Relaxed point defects in LaPdZn (Pnma)

Each is one defect in a periodic cell, named by the atoms that it adds and removes. Nearby atoms may have rearranged, and its site needn't be the most stable one. Unless it was free, the lattice is the bulk crystal's, which may come from another functional.

One interstitial H atom (HLa12Pd12Zn12), relaxed in r2SCAN with the lattice free:
37
Lattice="-7.1954 8.9305 -0.0197 7.2077 -8.9385 8.074 0.0161 13.4087 -0.0131" pbc="T T T"
Zn -4.765 12.298 0.535
Zn -4.68 7.819 0.567
Zn -4.689 16.755 0.551
Pd -1.981 3.381 0.803
Pd -1.943 7.828 0.832
Pd -1.931 12.295 0.765
La 0.219 1.106 1.574
La 0.214 5.618 1.568
La 0.273 10.065 1.575
La -3.351 5.582 2.463
La -3.326 10.085 2.454
La -3.327 14.513 2.451
Pd 1.656 -1.101 3.207
Pd 1.611 3.361 3.19
Pd 1.663 7.821 3.197
H -3.795 12.299 3.271
Zn -1.03 3.359 3.422
Zn -1.099 7.83 3.448
Zn -1.092 12.29 3.452
Zn 1.148 1.126 4.61
Zn 1.142 5.6 4.597
Zn 1.182 10.06 4.594
Pd -1.606 5.597 4.861
Pd -1.554 10.045 4.868
Pd -1.561 14.538 4.861
La 3.394 -1.093 5.609
La 3.424 7.816 5.593
La 3.45 3.362 5.674
La -0.213 3.369 6.475
La -0.196 7.826 6.469
La -0.177 12.281 6.471
Pd 2.008 1.112 7.249
Pd 1.997 5.598 7.23
Pd 2.025 10.054 7.215
Zn 4.723 -3.327 7.492
Zn 4.775 1.103 7.501
Zn 4.772 5.614 7.494
